Relaxed structures: Fm-3m SrS(100) on P4/nmm BaHfN2(001)

1 cell of SrS(100) on 1 of BaHfN2(001), with [01-1] along [100]; the film is strained by −3.2% and −3.2% in the plane and +1.2% along its normal. The learned potential PET-MAD placed the film on the substrate, for up to three pairs of terminations. DFT then relaxed up to 6 Å on each side of the interface, with the rest of the substrate held and the rest of the film rigid, and the same atoms of each slab alone.

The interface (6 Ba, 6 Hf, 12 N, 6 S and 6 Sr atoms), relaxed in r2SCAN+rVV10:
36
Lattice="4.1228 0 0 0 4.1228 0 0 0 53.76" pbc="T T F"
Ba 0.004 2.057 6.542
N 2.055 4.116 6.891
Hf 2.061 4.12 8.855
N 2.062 2.059 9.577
N 0 4.122 9.575
Hf 0.001 2.061 10.287
N 0 2.061 12.265
Ba 2.061 0 12.483
Ba 0 2.061 15.015
N 2.061 0 15.232
Hf 2.061 0 17.212
N 0 0 17.927
N 2.061 2.061 17.927
Hf 0 2.061 18.641
N 0 2.061 20.621
Ba 2.061 0 20.839
Ba 0 2.061 23.37
N 2.061 0 23.588
Hf 2.061 0.001 25.561
N 0 0.001 26.284
N 2.061 2.062 26.284
Hf 4.122 2.062 27.003
N 0 2.063 28.975
Ba 2.058 4.121 29.082
Sr 4.121 2.06 31.918
S 2.059 4.121 32.094
S 4.119 2.058 35.028
Sr 2.058 4.119 35.074
Sr 4.119 2.057 38.09
S 2.057 4.118 38.09
S 4.119 2.057 41.138
Sr 2.057 4.118 41.138
S 2.061 0.001 44.17
Sr 4.122 2.06 44.189
S 0.001 2.062 47.21
Sr 2.063 4.122 47.167

The strained slab of Fm-3m SrS(100) alone (6 S and 6 Sr atoms), relaxed in r2SCAN+rVV10:
12
Lattice="4.1228 0 0 0 4.1228 0 0 0 28.8" pbc="T T F"
Sr 4.121 2.056 6.849
S 2.059 4.117 6.805
S 4.116 2.056 9.844
Sr 2.055 4.116 9.825
Sr 4.116 2.053 12.875
S 2.055 4.114 12.875
S 4.116 2.053 15.923
Sr 2.055 4.114 15.923
Sr 4.119 2.056 18.974
S 2.059 4.12 18.956
S 4.122 2.058 21.995
Sr 2.06 4.118 21.952
